Relaxed crystal structures

Mg2Ga2Ti2O9 (P-3c1), no spin, relaxed in r2SCAN+U:
{"group": "P-3c1", "cell": {"a": 5.029, "c": 13.805}, "sites": [["Mg", "4d", "1/3", "2/3", 0.0206], ["Ga", "4d", "1/3", "2/3", 0.3134], ["Ti", "4c", 0, 0, 0.1421], ["O", "6f", 0.3062, 0, 0.25], ["O", "12g", 0.037, 0.3522, 0.9124]]}

Mg2Ga2Ti2O9 (Cc), no spin, relaxed in r2SCAN+U:
{"group": "Cc", "cell": {"a": 9.572, "b": 5.033, "c": 12.497, "beta": 93.44}, "sites": [["Mg", "4a", 0, -0.006, 0], ["Mg", "4a", 0.1709, 0.4968, 0.8298], ["Ti", "4a", 0.118, 0.4895, 0.0899], ["Ga", "4a", 0.2841, 0.0067, 0.4237], ["Ga", "4a", 0.3375, 0.0043, 0.6612], ["Ti", "4a", 0.4536, 0.5024, 0.7682], ["O", "4a", 0.0239, 0.3317, 0.7259], ["O", "4a", 0.0932, 0.1374, 0.358], ["O", "4a", 0.1503, 0.3006, 0.9697], ["O", "4a", 0.1972, 0.174, 0.5643], ["O", "4a", 0.2569, 0.3441, 0.1865], ["O", "4a", 0.3134, 0.1899, 0.7941], ["O", "4a", 0.3606, 0.345, 0.3908], ["O", "4a", 0.4245, 0.1254, 0.0266], ["O", "4a", 0.479, 0.304, 0.6382]]}
